Relaxed point defects in BaNb2O6 (C2221)

Each is one defect in a periodic cell, named by the atoms that it adds and removes. Nearby atoms may have rearranged, and its site needn't be the most stable one. Unless it was free, the lattice is the bulk crystal's, which may come from another functional.

V in place of one Nb atom (Ba12Nb23O72V, charge +1, atomic moments summing to 0.8 μB), loosely relaxed in r2SCAN:
108
Lattice="0 0 10.3388 0 12.2799 0 -11.7308 6.1399 0" pbc="T T T"
O -2.384 6.132 0.006
O -6.367 12.265 0.008
O -5.376 6.177 0.061
O -10.215 6.255 0.148
O -9.38 12.215 0.076
O -7.841 4.721 0.312
O -3.857 10.863 0.294
O -11.681 10.813 0.359
Nb -9.884 16.715 0.747
Nb -2.133 4.376 0.818
Nb -6.049 4.452 0.776
V -10.065 10.611 0.78
Nb -5.732 10.584 0.752
Nb -1.969 10.57 0.76
O -1.711 2.463 1.141
O -2.2 8.64 1.133
O -7.831 10.533 1.108
O -9.508 14.757 1.135
O -6.138 14.781 1.128
O -3.933 4.166 1.214
O -5.701 8.673 1.186
O -9.999 8.833 1.154
O -11.72 16.46 1.213
O -10.118 11.225 2.48
O -9.461 5.159 2.593
O -6.191 5.17 2.601
O -1.659 5.185 2.57
Ba -3.923 7.027 2.594
Ba -11.719 7.057 2.568
Ba -7.837 7.634 2.605
O -5.525 11.318 2.566
O -2.258 11.325 2.569
Ba -7.835 13.111 2.556
Ba -11.713 13.811 2.593
Ba -3.916 13.839 2.606
O -7.831 10.273 3.818
O -3.922 4.157 3.943
O -0.007 10.306 3.941
O -1.712 2.475 4.043
O -10.029 8.556 4.037
O -2.208 8.587 4.031
O -6.123 14.708 4.04
O -9.527 14.754 4.039
O -5.626 8.589 4.051
Nb -9.637 10.502 4.339
Nb -5.737 4.35 4.391
Nb -1.805 4.435 4.418
Nb -5.728 10.548 4.415
Nb -1.819 10.515 4.357
Nb -9.613 16.681 4.4
O -7.809 4.659 4.839
O -11.718 10.808 4.779
O -3.918 10.795 4.8
O -9.335 12.278 5.061
O -10.267 6.1 5.227
O -5.411 6.109 5.201
O -2.471 6.132 5.159
O -6.391 12.242 5.16
O -1.506 12.264 5.183
O -7.818 7.563 5.527
O -11.729 13.7 5.513
O -3.909 13.7 5.52
Nb -9.629 7.816 5.917
Nb -1.8 7.827 5.913
Nb -5.722 13.936 5.914
Nb -1.826 1.751 5.967
Nb -5.74 7.872 5.977
Nb -9.652 14.007 5.999
O -5.613 3.615 6.303
O -2.209 3.681 6.298
O -9.5 9.804 6.253
O -6.142 9.806 6.288
O -1.7 9.779 6.287
O -10.038 15.914 6.307
O -0.006 1.967 6.389
O -3.926 8.1 6.401
O -7.828 14.208 6.384
Ba -7.83 4.561 7.725
Ba -3.911 5.248 7.746
Ba -3.888 10.716 7.697
Ba -11.721 17.55 7.721
O -6.185 7.087 7.781
O -1.665 7.083 7.757
O -9.48 7.152 7.802
Ba -11.72 10.736 7.754
Ba -7.815 11.371 7.812
O -10.062 13.203 7.765
O -5.572 13.217 7.772
O -2.262 13.234 7.758
O -7.834 14.226 9.146
O -0.005 1.997 9.153
O -5.632 3.684 9.206
O -2.206 3.657 9.219
O -3.908 8.104 9.166
O -6.055 9.798 9.204
O -1.68 9.819 9.2
O -10.048 15.955 9.227
O -9.57 9.898 9.259
Nb -2.079 7.891 9.53
Nb -9.9 8.007 9.544
Nb -5.994 14.052 9.532
Nb -2.114 1.703 9.583
Nb -6.041 7.845 9.592
Nb -9.906 13.944 9.649
O -0.005 7.602 9.996
O -7.846 7.656 10.019
O -3.933 13.734 10.007
O -1.424 12.29 10.329

V in place of one Nb atom (Ba12Nb23O72V, charge +3, atomic moments summing to 0.8 μB), loosely relaxed in r2SCAN:
108
Lattice="0 0 10.3388 0 12.2799 0 -11.7308 6.1399 0" pbc="T T T"
O -5.401 6.171 0.026
O -6.398 12.219 0.107
O -10.199 6.254 0.156
O -9.38 12.184 0.152
O -7.823 4.721 0.303
O -0.025 4.678 0.322
O -3.796 10.853 0.275
Nb -5.948 4.416 0.745
Nb -9.738 16.709 0.683
Nb -2.127 4.367 0.835
V -10.159 10.594 0.759
Nb -5.539 10.586 0.767
Nb -1.767 10.55 0.752
O -1.728 2.466 1.132
O -2.192 8.622 1.123
O -9.516 14.754 1.129
O -6.135 14.763 1.137
O -3.958 4.17 1.224
O -5.659 8.672 1.166
O -10.03 8.843 1.156
O -11.672 16.457 1.238
O -7.719 10.38 1.923
Ba -11.716 7.092 2.546
Ba -7.842 7.469 2.547
O -10.211 11.198 2.481
O -9.422 5.119 2.601
O -6.216 5.132 2.582
O -1.673 5.148 2.585
Ba -3.939 7.066 2.601
Ba -0.004 7.658 2.588
O -5.35 11.347 2.587
O -2.235 11.289 2.573
Ba -7.84 13.246 2.583
Ba -3.896 13.827 2.593
O -7.741 10.393 3.285
O -3.971 4.158 3.928
O -11.697 16.444 3.936
O -1.706 2.478 4.042
O -9.965 8.638 3.995
O -2.184 8.61 4.03
O -5.655 8.666 4.009
O -6.124 14.743 4.043
O -9.513 14.76 4.034
Nb -1.829 10.518 4.344
Nb -5.982 4.392 4.427
Nb -2.171 4.404 4.408
Nb -10.096 10.58 4.387
Nb -5.587 10.593 4.413
Nb -9.752 16.667 4.375
O -7.834 4.694 4.871
O -0.101 4.719 4.851
O -3.825 10.837 4.887
O -9.285 12.241 4.988
O -5.399 6.141 5.133
O -6.374 12.249 5.092
O -10.243 6.138 5.206
O -2.493 6.169 5.153
O -1.446 12.256 5.184
O -7.792 7.597 5.479
O -11.706 13.676 5.498
O -3.9 13.698 5.513
Nb -1.777 1.747 5.94
Nb -1.763 7.84 5.942
Nb -9.581 7.857 5.894
Nb -5.694 13.939 5.92
Nb -5.722 7.895 5.96
Nb -9.635 13.979 5.985
O -9.523 9.843 6.219
O -6.134 9.84 6.245
O -5.619 3.623 6.297
O -2.262 3.675 6.294
O -1.653 9.778 6.288
O -10.027 15.884 6.304
O -11.713 8.148 6.363
O -3.917 8.14 6.363
O -7.819 14.186 6.371
Ba -7.831 4.526 7.731
Ba -3.857 10.719 7.741
O -2.237 13.234 7.744
Ba -11.7 17.551 7.702
Ba -0.042 4.608 7.766
Ba -3.94 5.253 7.774
O -6.187 7.146 7.756
O -1.671 7.086 7.757
O -9.454 7.211 7.779
Ba -7.816 11.344 7.766
O -10.044 13.176 7.76
O -5.59 13.192 7.769
O -3.922 8.132 9.149
O -5.64 3.628 9.213
O -2.237 3.644 9.218
O -11.726 8.15 9.154
O -1.635 9.807 9.205
O -7.841 14.174 9.166
O -10.039 15.932 9.228
O -6.102 9.833 9.255
O -9.555 9.924 9.328
Nb -9.912 7.997 9.536
Nb -2.147 1.703 9.557
Nb -6.06 7.874 9.587
Nb -2.119 7.885 9.556
Nb -6.016 13.971 9.564
Nb -9.922 13.886 9.663
O -0.008 7.564 9.992
O -7.852 7.662 10.04
O -3.944 13.691 10.004
O -2.418 6.111 10.325
O -1.415 12.308 10.338

Co in place of one Nb atom (Ba12CoNb23O72, charge -2), loosely relaxed in r2SCAN:
108
Lattice="0 0 10.3388 0 12.2799 0 -11.7308 6.1399 0" pbc="T T T"
O -2.389 6.117 0.039
O -10.286 6.216 0.106
O -9.38 12.277 0.077
O -7.833 4.699 0.35
O -11.591 10.774 0.408
O -3.931 10.791 0.392
Co -9.701 10.549 0.72
Nb -9.674 16.738 0.677
Nb -5.713 4.397 0.774
Nb -1.656 4.43 0.758
Nb -5.928 10.509 0.804
Nb -1.951 10.578 0.766
O -1.702 2.489 1.138
O -5.646 8.576 1.135
O -2.241 8.607 1.134
O -7.821 10.355 1.076
O -6.154 14.743 1.117
O -3.911 4.169 1.197
O -10.003 8.7 1.152
O -0.071 10.344 1.198
O -9.554 14.774 1.151
Ba -11.689 7.01 2.544
O -10.009 11.203 2.498
Ba -7.886 13.106 2.537
O -9.523 5.175 2.609
O -6.178 5.183 2.575
O -1.668 5.197 2.593
Ba -3.892 6.994 2.566
Ba -7.849 7.724 2.57
O -5.613 11.34 2.593
O -2.28 11.375 2.611
Ba -3.907 13.843 2.553
Ba -11.721 13.934 2.579
O -3.937 4.155 3.943
O -1.716 2.472 4.04
O -5.605 8.604 4.04
O -2.236 8.605 4.042
O -7.815 10.264 3.959
O -0.044 10.315 3.974
O -6.14 14.72 4.02
O -9.542 14.771 4.043
O -10.048 8.569 4.059
Nb -9.7 10.512 4.228
Nb -5.778 4.369 4.341
Nb -1.839 4.444 4.432
Nb -1.88 10.529 4.351
Nb -5.77 10.569 4.428
Nb -9.65 16.727 4.418
O -7.821 4.668 4.833
O -0.011 4.662 4.808
O -3.937 10.812 4.829
O -9.368 12.259 5.11
O -10.275 6.116 5.243
O -5.406 6.108 5.176
O -2.482 6.141 5.158
O -6.399 12.26 5.196
O -1.522 12.241 5.251
O -7.802 7.57 5.508
O -0.014 7.577 5.501
O -3.918 13.724 5.477
Nb -5.716 13.972 5.914
Nb -1.822 1.749 5.952
Nb -1.806 7.846 5.951
Nb -9.597 7.861 5.989
Nb -5.744 7.87 5.953
Nb -9.658 14.006 5.98
O -5.624 3.635 6.293
O -2.229 3.687 6.306
O -9.516 9.775 6.32
O -6.13 9.796 6.313
O -1.724 9.771 6.323
O -10.054 15.921 6.321
O -0.021 1.974 6.379
O -3.928 8.089 6.395
O -7.833 14.226 6.377
Ba -7.834 4.56 7.748
O -6.185 7.056 7.742
Ba -11.675 10.734 7.74
O -5.57 13.244 7.749
Ba -3.913 5.261 7.759
O -9.501 7.137 7.807
O -1.668 7.066 7.761
Ba -3.91 10.703 7.802
Ba -7.829 11.373 7.766
O -10.085 13.219 7.754
O -2.308 13.278 7.752
Ba -11.719 17.562 7.764
O -0.034 2.009 9.124
O -3.919 8.069 9.118
O -7.862 14.244 9.127
O -5.629 3.684 9.187
O -2.162 3.709 9.214
O -6.097 9.762 9.174
O -1.724 9.813 9.201
O -9.506 9.899 9.249
O -10.047 15.975 9.221
Nb -6.038 14.022 9.544
Nb -2.142 1.751 9.566
Nb -6.07 7.837 9.563
Nb -2.109 7.885 9.573
Nb -9.95 8.042 9.648
Nb -9.928 13.896 9.674
O -7.859 7.59 9.987
O -0.044 7.607 9.991
O -3.947 13.8 9.997
O -5.376 6.15 10.321
O -6.299 12.264 10.273
O -1.521 12.321 10.31

Co in place of one Nb atom (Ba12CoNb23O72, charge +2, atomic moments summing to 3.7 μB), loosely relaxed in r2SCAN:
108
Lattice="0 0 10.3388 0 12.2799 0 -11.7308 6.1399 0" pbc="T T T"
O -7.81 4.709 0.335
O -11.717 10.695 0.289
O -3.887 10.853 0.338
Nb -2.079 10.623 0.737
Nb -5.995 4.429 0.766
Nb -2.052 4.361 0.803
Nb -9.913 10.458 0.75
Nb -5.981 10.517 0.794
Nb -9.855 16.709 0.756
O -1.687 2.403 1.067
O -9.976 8.512 1.08
O -5.544 8.601 1.145
O -2.167 8.671 1.125
O -9.519 14.764 1.116
O -6.148 14.762 1.12
O -3.876 4.122 1.199
O -7.8 10.28 1.205
O -11.682 16.563 1.155
O -1.601 5.125 2.584
O -9.471 5.22 2.571
O -6.121 5.188 2.584
Ba -3.877 7.022 2.577
Ba -11.707 7.052 2.593
Ba -7.791 7.678 2.604
Ba -0.005 7.745 2.564
O -10.079 11.208 2.564
O -5.559 11.332 2.579
O -2.211 11.376 2.579
Ba -7.831 13.144 2.592
Ba -3.951 13.835 2.558
O -3.882 4.139 3.968
O -5.555 8.645 4.049
O -2.201 8.655 4.034
O -7.813 10.271 3.985
O -9.515 14.816 4.027
O -6.179 14.77 4.03
O -11.712 16.519 3.958
O -1.69 2.461 4.073
O -10.049 8.579 4.134
Nb -5.682 4.391 4.383
Nb -1.742 4.41 4.432
Nb -9.625 10.478 4.383
Nb -5.659 10.586 4.409
Nb -1.786 10.584 4.382
Nb -9.586 16.768 4.431
O -7.792 4.746 4.828
O -3.867 10.885 4.838
O -11.694 10.827 4.877
O -5.339 6.176 5.147
O -9.31 12.298 5.145
O -6.396 12.269 5.149
O -2.432 6.122 5.168
O -1.422 12.346 5.247
O -10.246 6.176 5.306
O -4.019 13.721 5.407
O -7.735 7.592 5.509
O -0.025 7.585 5.456
Nb -2.284 1.69 5.912
Nb -1.959 7.876 5.922
Nb -9.904 14.011 5.89
Nb -6.085 14.022 5.944
Nb -5.751 7.894 5.982
Nb -9.487 7.82 6.071
O -2.154 3.618 6.33
O -5.612 3.668 6.292
O -6.083 9.82 6.304
O -1.674 9.812 6.29
O -10.027 15.95 6.287
O -3.869 8.138 6.407
O -9.556 9.781 6.36
O -7.879 14.278 6.396
O -0.059 1.905 7.068
O -6.114 7.097 7.746
O -1.61 7.141 7.735
O -2.455 13.21 7.725
O -10.104 13.283 7.722
O -5.589 13.27 7.728
Ba -7.835 4.615 7.78
Ba -0.005 4.842 7.799
Ba -3.915 5.227 7.789
O -9.335 7.166 7.848
Ba -3.926 10.719 7.781
Ba -7.833 11.339 7.791
Ba -11.711 17.461 7.765
O -0.101 1.947 8.401
O -3.862 8.094 9.127
O -7.856 14.23 9.116
O -2.181 3.609 9.179
O -5.623 3.661 9.198
O -9.485 9.523 9.226
O -6.1 9.767 9.22
O -1.679 9.818 9.197
O -10.027 15.925 9.202
Nb -2.052 7.906 9.546
Nb -6.041 14.029 9.519
Nb -2.245 1.675 9.562
Nb -5.961 7.812 9.629
Nb -9.913 13.963 9.596
Co -9.591 7.814 9.657
O -11.72 13.697 10.009
O -3.989 13.699 10.04
O -7.722 7.512 10.086
O -10.165 6.233 10.176
O -9.33 12.145 10.193
O -1.413 12.305 10.214
O -5.281 6.097 10.327
O -2.348 6.108 10.326
O -6.343 12.261 10.317

Co in place of one Nb atom (Ba12CoNb23O72, charge +4, atomic moments summing to 1.9 μB), loosely relaxed in r2SCAN:
108
Lattice="0 0 10.3388 0 12.2799 0 -11.7308 6.1399 0" pbc="T T T"
O -5.361 6.144 0.023
O -6.424 12.212 0.055
O -3.785 10.888 0.221
O -9.32 12.291 0.191
O -7.817 4.764 0.255
O -10.132 6.451 0.357
O -11.528 10.396 0.469
Nb -5.528 10.588 0.665
Nb -1.755 10.551 0.716
Nb -5.978 4.402 0.76
Nb -9.688 16.773 0.816
Nb -2.13 4.323 0.877
Co -9.712 10.785 0.895
O -1.767 2.414 1.147
O -2.175 8.637 1.114
O -10.832 9.341 1.145
O -9.465 14.849 1.117
O -6.134 14.761 1.124
O -3.948 4.171 1.217
O -5.632 8.685 1.156
O -11.646 16.523 1.199
O -8.126 10.209 1.724
O -5.517 11.294 2.518
O -2.232 11.273 2.538
O -10.219 11.476 2.533
Ba -0.036 0.886 2.623
O -9.391 5.118 2.634
O -6.211 5.117 2.575
O -1.675 5.141 2.599
Ba -3.929 7.062 2.604
Ba -7.763 7.52 2.639
Ba -7.81 13.162 2.594
Ba -11.708 13.819 2.559
Ba -3.932 13.787 2.594
O -8.015 10.335 3.146
O -3.963 4.165 3.933
O -11.688 16.451 3.913
O -1.736 2.473 4.045
O -10.009 8.618 3.977
O -5.66 8.642 4.011
O -2.173 8.593 4.023
O -6.124 14.738 4.036
O -9.51 14.736 4.053
Nb -1.812 10.5 4.318
Nb -10.06 10.589 4.297
Nb -5.932 4.385 4.439
Nb -2.138 4.407 4.418
Nb -5.614 10.57 4.357
Nb -9.724 16.659 4.47
O -0.076 4.691 4.803
O -3.858 10.825 4.797
O -7.826 4.685 4.864
O -5.42 6.152 5.132
O -9.267 12.184 5.099
O -6.384 12.237 5.061
O -10.258 6.133 5.211
O -2.492 6.161 5.173
O -1.476 12.253 5.154
O -7.813 7.6 5.5
O -11.695 13.668 5.507
O -3.909 13.684 5.512
Nb -1.799 1.739 5.938
Nb -1.755 7.829 5.941
Nb -9.607 7.889 5.874
Nb -9.617 13.941 5.946
Nb -5.712 13.918 5.891
Nb -5.727 7.898 5.995
O -9.542 9.824 6.222
O -6.142 9.837 6.217
O -5.611 3.616 6.288
O -2.237 3.673 6.307
O -1.665 9.778 6.262
O -10.025 15.889 6.315
O -11.724 8.119 6.363
O -3.919 8.135 6.383
O -7.817 14.185 6.369
Ba -7.799 4.562 7.723
Ba -3.85 10.722 7.674
Ba 0.001 11.434 7.665
O -2.251 13.224 7.734
Ba -0.006 4.596 7.779
Ba -3.917 5.241 7.791
O -6.194 7.134 7.775
O -1.635 7.083 7.755
O -9.441 7.205 7.802
Ba -7.809 11.329 7.756
O -10.049 13.219 7.787
O -5.604 13.176 7.752
O -11.695 8.149 9.109
O -5.636 3.624 9.204
O -2.175 3.638 9.241
O -3.88 8.051 9.188
O -6.052 9.8 9.2
O -1.615 9.786 9.183
O -7.845 14.202 9.159
O -10.05 16.033 9.221
Nb -2.135 1.691 9.545
Nb -9.879 7.974 9.506
Nb -5.999 13.979 9.53
Nb -6.049 7.836 9.629
Nb -2.076 7.864 9.556
O -9.339 9.864 9.566
Nb -9.924 14.107 9.558
O -11.677 13.743 10.031
O -3.945 13.702 9.977
O -7.828 7.661 10.114
O -2.183 6.06 10.329
O -1.388 12.301 10.288

Co in place of one Nb atom (Ba12CoNb23O72, charge -4, atomic moments summing to 2.1 μB), loosely relaxed in r2SCAN:
108
Lattice="0 0 10.3388 0 12.2799 0 -11.7308 6.1399 0" pbc="T T T"
O -2.443 6.103 0.014
O -9.274 12.308 0.02
O -7.82 4.661 0.385
O -11.71 10.782 0.351
O -3.848 10.789 0.391
Nb -9.723 16.734 0.687
Nb -5.77 4.389 0.774
Nb -1.73 4.422 0.778
Co -9.702 10.515 0.751
Nb -5.903 10.504 0.823
Nb -1.945 10.569 0.752
O -1.721 2.464 1.145
O -5.581 8.554 1.117
O -2.206 8.588 1.141
O -9.556 14.742 1.137
O -6.148 14.715 1.114
O -3.962 4.156 1.235
O -10.04 8.506 1.18
O -7.723 10.288 1.194
O -0.007 10.331 1.212
Ba -7.921 13.084 2.502
Ba -3.928 13.874 2.547
O -9.5 5.197 2.61
O -6.182 5.208 2.589
O -1.669 5.203 2.617
Ba -11.723 6.991 2.573
Ba -3.902 6.98 2.572
Ba -7.872 7.742 2.564
O -5.551 11.362 2.615
O -2.252 11.352 2.618
Ba -11.718 13.902 2.568
O -10.103 11.421 2.651
O -1.689 2.471 4.038
O -3.927 4.159 3.969
O -10.044 8.637 4.033
O -5.577 8.63 4.022
O -2.217 8.622 4.042
O -7.824 10.31 3.954
O -0.029 10.299 3.979
O -9.502 14.765 4.039
O -6.126 14.759 4.02
Nb -10.007 10.585 4.31
Nb -6.058 4.427 4.399
Nb -2.109 4.413 4.408
Nb -6.028 10.556 4.382
Nb -2.147 10.564 4.411
Nb -9.942 16.706 4.372
O -7.843 4.683 4.858
O -0.072 4.673 4.877
O -3.94 10.824 4.869
O -5.363 6.122 5.137
O -10.253 6.168 5.187
O -2.464 6.166 5.192
O -9.29 12.248 5.192
O -1.462 12.243 5.194
O -6.356 12.301 5.201
O -7.762 7.593 5.468
O -11.702 13.734 5.478
O -3.879 13.729 5.46
Nb -1.778 1.738 5.949
Nb -5.702 7.883 5.938
Nb -1.75 7.859 5.95
Nb -5.665 14.006 5.915
Nb -9.55 7.88 5.991
Nb -9.592 14.01 5.963
O -5.604 3.668 6.303
O -2.249 3.655 6.32
O -9.503 9.787 6.307
O -6.135 9.802 6.307
O -1.701 9.793 6.329
O -10.041 15.938 6.311
O -11.719 8.129 6.383
O -3.897 8.124 6.388
O -7.784 14.271 6.386
O -6.154 7.068 7.718
O -1.64 7.072 7.75
O -10.068 13.229 7.728
O -5.522 13.244 7.734
O -2.261 13.235 7.739
Ba -7.85 4.563 7.794
Ba -3.899 5.281 7.778
O -9.472 7.105 7.751
Ba -11.684 10.706 7.77
Ba -3.902 10.69 7.81
Ba -7.832 11.402 7.768
Ba -11.669 17.588 7.816
O -0.028 2.013 9.145
O -3.896 8.081 9.116
O -9.475 9.814 9.061
O -7.814 14.229 9.106
O -5.605 3.671 9.191
O -2.209 3.68 9.202
O -6.081 9.779 9.186
O -1.678 9.806 9.203
O -10.01 15.936 9.201
Nb -5.992 14.009 9.54
Nb -2.098 1.742 9.565
Nb -6.02 7.843 9.557
Nb -2.065 7.866 9.586
Nb -9.902 13.888 9.647
Nb -9.903 8.075 9.666
O -7.837 7.608 9.983
O -0.04 7.551 9.992
O -3.922 13.751 9.99
O -10.254 6.108 10.261
O -5.388 6.122 10.29
O -6.275 12.241 10.282
O -1.467 12.304 10.325

Co in place of one Nb atom (Ba12CoNb23O72, charge -3, atomic moments summing to 3 μB), loosely relaxed in r2SCAN:
108
Lattice="0 0 10.3388 0 12.2799 0 -11.7308 6.1399 0" pbc="T T T"
O -2.453 6.104 0.022
O -9.237 12.301 0
O -11.701 10.798 0.334
O -7.812 4.662 0.367
O -3.857 10.783 0.389
Nb -9.692 16.727 0.693
Nb -5.745 4.388 0.773
Nb -1.72 4.423 0.769
Nb -5.898 10.5 0.824
Co -9.724 10.556 0.762
Nb -1.933 10.565 0.768
O -1.714 2.473 1.138
O -5.586 8.55 1.114
O -2.219 8.587 1.14
O -9.566 14.741 1.144
O -6.144 14.723 1.113
O -3.939 4.157 1.227
O -10.011 8.54 1.152
O -7.717 10.302 1.214
O -0.025 10.333 1.207
Ba -11.711 7.003 2.549
Ba -7.911 13.08 2.495
O -9.498 5.177 2.599
O -6.18 5.196 2.58
O -1.663 5.189 2.608
Ba -3.914 6.984 2.575
Ba -7.861 7.759 2.563
O -5.539 11.35 2.615
O -2.26 11.346 2.62
O -10.092 11.411 2.642
Ba -11.724 13.894 2.576
Ba -3.925 13.864 2.551
O -1.683 2.467 4.038
O -3.926 4.166 3.962
O -10.039 8.636 4.033
O -5.573 8.633 4.029
O -7.824 10.316 3.963
O -0.032 10.298 3.978
O -9.503 14.758 4.042
O -6.123 14.766 4.025
O -2.222 8.623 4.052
Nb -9.997 10.581 4.317
Nb -6.062 4.431 4.397
Nb -2.108 4.408 4.407
Nb -6.023 10.564 4.391
Nb -2.146 10.564 4.42
Nb -9.944 16.698 4.379
O -7.849 4.691 4.855
O -0.067 4.679 4.871
O -3.94 10.832 4.881
O -5.363 6.128 5.134
O -10.254 6.175 5.167
O -2.455 6.169 5.185
O -9.295 12.245 5.208
O -1.458 12.242 5.2
O -6.356 12.31 5.195
O -7.761 7.592 5.471
O -11.7 13.733 5.485
O -3.875 13.732 5.458
Nb -1.768 1.739 5.942
Nb -5.692 7.889 5.936
Nb -5.656 14.009 5.916
Nb -9.544 7.878 5.983
Nb -1.742 7.86 5.954
Nb -9.586 14.017 5.964
O -5.604 3.673 6.296
O -2.246 3.657 6.314
O -9.505 9.786 6.304
O -6.131 9.804 6.31
O -1.697 9.792 6.329
O -10.041 15.948 6.31
O -11.716 8.128 6.381
O -3.893 8.118 6.393
O -7.782 14.272 6.391
O -6.155 7.072 7.723
O -2.267 13.242 7.74
O -10.076 13.251 7.74
O -5.522 13.257 7.738
Ba -7.847 4.566 7.783
Ba -3.906 5.272 7.777
O -9.474 7.103 7.753
O -1.638 7.076 7.76
Ba -11.688 10.709 7.765
Ba -3.91 10.698 7.819
Ba -7.838 11.394 7.781
Ba -11.673 17.573 7.829
O -0.034 2 9.13
O -3.898 8.079 9.108
O -9.489 9.806 9.074
O -7.816 14.238 9.11
O -5.601 3.667 9.191
O -2.213 3.675 9.206
O -6.088 9.765 9.189
O -1.683 9.792 9.209
O -10.009 15.916 9.203
Nb -6.015 14.01 9.54
Nb -2.124 1.734 9.56
Nb -6.049 7.836 9.559
Nb -2.091 7.868 9.585
Nb -9.931 8.062 9.637
Nb -9.933 13.887 9.66
O -0.045 7.533 10.015
O -7.841 7.584 9.98
O -3.926 13.75 9.999
O -10.262 6.102 10.275
O -5.378 6.125 10.291
O -6.27 12.235 10.274
O -1.482 12.306 10.325

Co in place of one Nb atom (Ba12CoNb23O72, charge -1, atomic moments summing to 0.9 μB), loosely relaxed in r2SCAN:
108
Lattice="0 0 10.3388 0 12.2799 0 -11.7308 6.1399 0" pbc="T T T"
O -2.386 6.116 0.028
O -5.371 6.173 0.001
O -9.398 12.271 0.066
O -10.27 6.252 0.184
O -7.8 4.718 0.318
O -3.962 10.821 0.339
O -11.582 10.796 0.389
Co -9.654 10.537 0.72
Nb -9.602 16.736 0.692
Nb -5.68 4.408 0.777
Nb -1.651 4.429 0.757
Nb -5.795 10.557 0.75
Nb -1.845 10.561 0.773
O -1.689 2.494 1.136
O -5.683 8.622 1.139
O -2.256 8.624 1.135
O -10.028 8.768 1.136
O -7.901 10.365 1.089
O -6.144 14.757 1.12
O -3.886 4.172 1.194
O -0.041 10.333 1.201
O -9.534 14.79 1.155
O -10.016 11.231 2.504
Ba -7.861 13.091 2.522
O -9.504 5.155 2.605
O -6.174 5.169 2.573
O -1.66 5.196 2.588
Ba -11.688 7.024 2.572
Ba -3.903 7.005 2.575
Ba -7.851 7.757 2.556
O -5.623 11.321 2.579
O -2.29 11.345 2.583
Ba -3.901 13.845 2.572
Ba -11.708 13.874 2.596
O -3.935 4.152 3.942
O -1.716 2.47 4.041
O -5.615 8.596 4.04
O -2.228 8.591 4.038
O -7.828 10.262 3.955
O -0.044 10.309 3.957
O -6.135 14.714 4.03
O -9.543 14.756 4.05
O -10.049 8.571 4.06
Nb -9.695 10.52 4.237
Nb -5.774 4.361 4.343
Nb -1.875 10.517 4.341
Nb -1.839 4.436 4.43
Nb -5.77 10.563 4.426
Nb -9.645 16.716 4.422
O -7.823 4.659 4.835
O -0.013 4.662 4.801
O -3.94 10.806 4.81
O -9.369 12.243 5.143
O -10.282 6.112 5.227
O -5.411 6.101 5.188
O -2.483 6.135 5.165
O -1.531 12.243 5.224
O -6.398 12.257 5.185
O -7.811 7.566 5.515
O -0.016 7.57 5.507
O -3.919 13.715 5.495
Nb -1.809 7.838 5.945
Nb -5.72 13.964 5.925
Nb -1.828 1.744 5.956
Nb -9.606 7.86 5.966
Nb -5.747 7.868 5.951
Nb -9.656 14.005 5.981
O -5.623 3.627 6.296
O -2.223 3.683 6.304
O -9.528 9.765 6.33
O -6.135 9.797 6.305
O -1.725 9.773 6.305
O -10.054 15.923 6.318
O -0.025 1.956 6.384
O -3.931 8.087 6.396
O -7.838 14.222 6.384
Ba -7.823 4.564 7.732
Ba -3.913 5.257 7.744
Ba -11.68 10.731 7.74
Ba -0.002 11.405 7.723
O -9.5 7.12 7.808
O -6.197 7.068 7.751
O -1.671 7.08 7.77
Ba -3.91 10.706 7.755
Ba -7.835 11.37 7.772
O -10.101 13.241 7.769
O -5.586 13.23 7.767
O -2.308 13.268 7.756
O -0.034 1.99 9.115
O -3.934 8.088 9.128
O -7.87 14.266 9.133
O -5.617 3.678 9.189
O -2.163 3.696 9.215
O -6.111 9.775 9.165
O -1.72 9.816 9.203
O -10.053 15.992 9.237
O -9.493 9.873 9.285
Nb -6.055 14.036 9.55
Nb -2.164 1.744 9.57
Nb -6.089 7.849 9.564
Nb -2.134 7.884 9.569
Nb -9.959 7.983 9.602
Nb -9.952 13.921 9.665
O -7.868 7.587 10.008
O -0.047 7.623 10.021
O -3.96 13.772 10.01
O -6.395 12.274 10.316
O -1.519 12.321 10.323
